Relaxed surfaces of IrRh5As3 (Imm2)

Miller indices refer to the conventional cell with roughly a = 4.0 Å, b = 12.1 Å, c = 5.7 Å. A slab's termination, or an adsorbate's site, needn't be the most stable one. Unless it was free, the lattice is the bulk crystal's, which may come from another functional.

A (031) slab (9 As, 3 Ir and 15 Rh atoms), relaxed in RPBE with the first 15 atoms held:
27
Lattice="4.0845 0 0 2.0423 10.6122 0 0 0 22.6822" pbc="T T F"
Rh 4.085 2.351 6.042
Rh 2.042 5.9 6.041
Rh 4.085 9.436 6.048
As 0 0 6.749
As 2.042 3.538 6.745
As 4.085 7.076 6.748
Rh 2.042 1.178 7.621
Ir 4.085 4.716 7.61
Rh 2.042 8.256 7.619
Rh 0 0.001 9.256
Rh 2.042 3.537 9.258
Rh 4.085 7.073 9.255
As 2.042 1.176 10.092
As 4.085 4.717 10.087
As 2.042 8.254 10.091
Rh 4.085 2.36 10.933
Rh 2.042 5.899 10.924
Ir 4.085 9.426 10.925
Rh 2.042 1.161 12.558
Rh 4.085 4.73 12.552
Rh 2.042 8.252 12.564
As 2.042 5.902 13.434
As 4.085 9.429 13.435
As 4.085 2.343 13.453
Ir 2.042 3.534 14.064
Rh 4.085 7.081 14.147
Rh 2.042 10.601 14.149

A (031) slab with H added as an adsorbate (18 As, 1 H, 6 Ir and 30 Rh atoms), relaxed in RPBE with the first 30 atoms held:
55
Lattice="8.1691 0 0 2.0423 10.6122 0 0 0 22.6822" pbc="T T F"
Rh 4.085 2.351 6.042
Rh 8.169 2.351 6.042
Rh 2.042 5.9 6.041
Rh 6.127 5.9 6.041
Rh 4.085 9.436 6.048
Rh 8.169 9.436 6.048
As 0 0 6.749
As 4.085 0 6.749
As 2.042 3.538 6.745
As 6.127 3.538 6.745
As 4.085 7.076 6.748
As 8.169 7.076 6.748
Rh 2.042 1.178 7.621
Rh 6.127 1.178 7.621
Ir 4.085 4.716 7.61
Ir 8.169 4.716 7.61
Rh 2.042 8.256 7.619
Rh 6.127 8.256 7.619
Rh 0 0.001 9.256
Rh 4.085 0.001 9.256
Rh 2.042 3.537 9.258
Rh 6.127 3.537 9.258
Rh 4.085 7.073 9.255
Rh 8.169 7.073 9.255
As 2.042 1.176 10.092
As 6.127 1.176 10.092
As 4.085 4.717 10.087
As 8.169 4.717 10.087
As 2.042 8.254 10.091
As 6.127 8.254 10.091
Rh 2.043 5.894 10.933
Rh 6.127 5.902 10.925
Ir 4.085 9.422 10.922
Ir 8.169 9.424 10.921
Rh 4.076 2.364 10.951
Rh 8.178 2.365 10.951
Rh 2.042 1.122 12.571
Rh 6.128 1.142 12.558
Rh 4.102 4.751 12.562
Rh 8.153 4.751 12.562
Rh 6.127 8.249 12.559
Rh 2.044 8.26 12.56
As 2.042 5.945 13.441
As 4.087 9.413 13.441
As 8.168 9.423 13.434
As 4.116 2.314 13.461
As 8.141 2.315 13.464
As 6.129 5.922 13.458
Ir 2.044 3.526 13.94
Ir 6.127 3.538 14.049
Rh 4.087 7.092 14.159
Rh 8.169 7.097 14.156
Rh 2.038 10.578 14.159
Rh 6.133 10.578 14.158
H 2.046 3.445 15.512

A (031) slab with H added as an adsorbate (18 As, 1 H, 6 Ir and 30 Rh atoms), relaxed in RPBE with the first 30 atoms held:
55
Lattice="8.1691 0 0 2.0423 10.6122 0 0 0 22.6822" pbc="T T F"
Rh 4.085 2.351 6.042
Rh 8.169 2.351 6.042
Rh 2.042 5.9 6.041
Rh 6.127 5.9 6.041
Rh 4.085 9.436 6.048
Rh 8.169 9.436 6.048
As 0 0 6.749
As 4.085 0 6.749
As 2.042 3.538 6.745
As 6.127 3.538 6.745
As 4.085 7.076 6.748
As 8.169 7.076 6.748
Rh 2.042 1.178 7.621
Rh 6.127 1.178 7.621
Ir 4.085 4.716 7.61
Ir 8.169 4.716 7.61
Rh 2.042 8.256 7.619
Rh 6.127 8.256 7.619
Rh 0 0.001 9.256
Rh 4.085 0.001 9.256
Rh 2.042 3.537 9.258
Rh 6.127 3.537 9.258
Rh 4.085 7.073 9.255
Rh 8.169 7.073 9.255
As 2.042 1.176 10.092
As 6.127 1.176 10.092
As 4.085 4.717 10.087
As 8.169 4.717 10.087
As 2.042 8.254 10.091
As 6.127 8.254 10.091
Rh 4.085 2.354 10.947
Rh 8.169 2.366 10.927
Rh 2.043 5.896 10.92
Rh 6.127 5.892 10.918
Ir 4.092 9.43 10.943
Ir 8.162 9.429 10.944
Rh 8.169 4.726 12.545
Rh 2.015 1.184 12.567
Rh 6.156 1.184 12.567
Rh 4.087 4.739 12.55
Rh 2.043 8.229 12.562
Rh 6.127 8.206 12.572
As 2.04 5.897 13.435
As 6.131 5.892 13.441
As 4.049 9.4 13.442
As 8.207 9.4 13.442
As 4.084 2.401 13.46
As 8.17 2.36 13.476
Rh 6.128 10.594 13.943
Ir 6.134 3.55 14.079
Ir 2.035 3.553 14.076
Rh 2.043 10.598 14.146
Rh 4.077 7.059 14.156
Rh 8.178 7.058 14.156
H 6.13 10.415 15.486

A (031) slab with S added as an adsorbate (18 As, 6 Ir, 30 Rh and 1 S atoms), relaxed in RPBE with the first 30 atoms held:
55
Lattice="8.1691 0 0 2.0423 10.6122 0 0 0 22.6822" pbc="T T F"
Rh 4.085 2.351 6.042
Rh 8.169 2.351 6.042
Rh 2.042 5.9 6.041
Rh 6.127 5.9 6.041
Rh 4.085 9.436 6.048
Rh 8.169 9.436 6.048
As 0 0 6.749
As 4.085 0 6.749
As 2.042 3.538 6.745
As 6.127 3.538 6.745
As 4.085 7.076 6.748
As 8.169 7.076 6.748
Rh 2.042 1.178 7.621
Rh 6.127 1.178 7.621
Ir 4.085 4.716 7.61
Ir 8.169 4.716 7.61
Rh 2.042 8.256 7.619
Rh 6.127 8.256 7.619
Rh 0 0.001 9.256
Rh 4.085 0.001 9.256
Rh 2.042 3.537 9.258
Rh 6.127 3.537 9.258
Rh 4.085 7.073 9.255
Rh 8.169 7.073 9.255
As 2.042 1.176 10.092
As 6.127 1.176 10.092
As 4.085 4.717 10.087
As 8.169 4.717 10.087
As 2.042 8.254 10.091
As 6.127 8.254 10.091
Rh 4.085 2.352 10.918
Rh 8.17 2.361 10.926
Rh 2.025 5.896 10.916
Rh 6.144 5.892 10.912
Ir 4.083 9.437 10.933
Ir 8.17 9.43 10.954
Rh 4.083 4.73 12.474
Rh 1.991 1.19 12.586
Rh 6.181 1.207 12.591
Rh 8.17 4.63 12.611
Rh 6.085 8.243 12.573
Rh 2.084 8.257 12.584
As 4.081 2.245 13.375
As 1.975 5.925 13.378
As 6.191 5.921 13.375
As 8.177 9.442 13.448
As 4.081 9.394 13.47
As 8.174 2.375 13.572
Rh 8.168 7.102 14.134
Rh 6.12 10.568 14.139
Ir 2.216 3.62 14.2
Ir 5.952 3.621 14.202
Rh 4.082 6.851 14.246
Rh 2.053 10.607 14.169
S 4.085 4.618 15.401

A (031) slab with S added as an adsorbate (18 As, 6 Ir, 30 Rh and 1 S atoms), relaxed in RPBE with the first 30 atoms held:
55
Lattice="8.1691 0 0 2.0423 10.6122 0 0 0 22.6822" pbc="T T F"
Rh 4.085 2.351 6.042
Rh 8.169 2.351 6.042
Rh 2.042 5.9 6.041
Rh 6.127 5.9 6.041
Rh 4.085 9.436 6.048
Rh 8.169 9.436 6.048
As 0 0 6.749
As 4.085 0 6.749
As 2.042 3.538 6.745
As 6.127 3.538 6.745
As 4.085 7.076 6.748
As 8.169 7.076 6.748
Rh 2.042 1.178 7.621
Rh 6.127 1.178 7.621
Ir 4.085 4.716 7.61
Ir 8.169 4.716 7.61
Rh 2.042 8.256 7.619
Rh 6.127 8.256 7.619
Rh 0 0.001 9.256
Rh 4.085 0.001 9.256
Rh 2.042 3.537 9.258
Rh 6.127 3.537 9.258
Rh 4.085 7.073 9.255
Rh 8.169 7.073 9.255
As 2.042 1.176 10.092
As 6.127 1.176 10.092
As 4.085 4.717 10.087
As 8.169 4.717 10.087
As 2.042 8.254 10.091
As 6.127 8.254 10.091
Rh 4.083 2.367 10.929
Rh 8.169 2.355 10.888
Rh 2.06 5.88 10.93
Rh 6.109 5.885 10.936
Ir 4.086 9.434 10.942
Ir 8.167 9.437 10.932
Rh 8.168 4.726 12.513
Rh 2.037 8.233 12.548
Rh 2.106 1.197 12.581
Rh 6.061 1.194 12.576
Rh 6.131 8.246 12.564
Rh 4.088 4.627 12.661
As 8.169 2.229 13.301
As 2.065 5.894 13.423
As 6.106 5.895 13.432
As 4.09 9.427 13.438
As 8.163 9.416 13.435
As 4.084 2.384 13.594
Rh 4.082 7.083 14.137
Rh 8.173 7.059 14.139
Rh 2.036 10.57 14.12
Rh 6.132 10.608 14.16
Ir 6.322 3.549 14.261
Ir 1.847 3.559 14.263
S 8.171 3.823 15.681
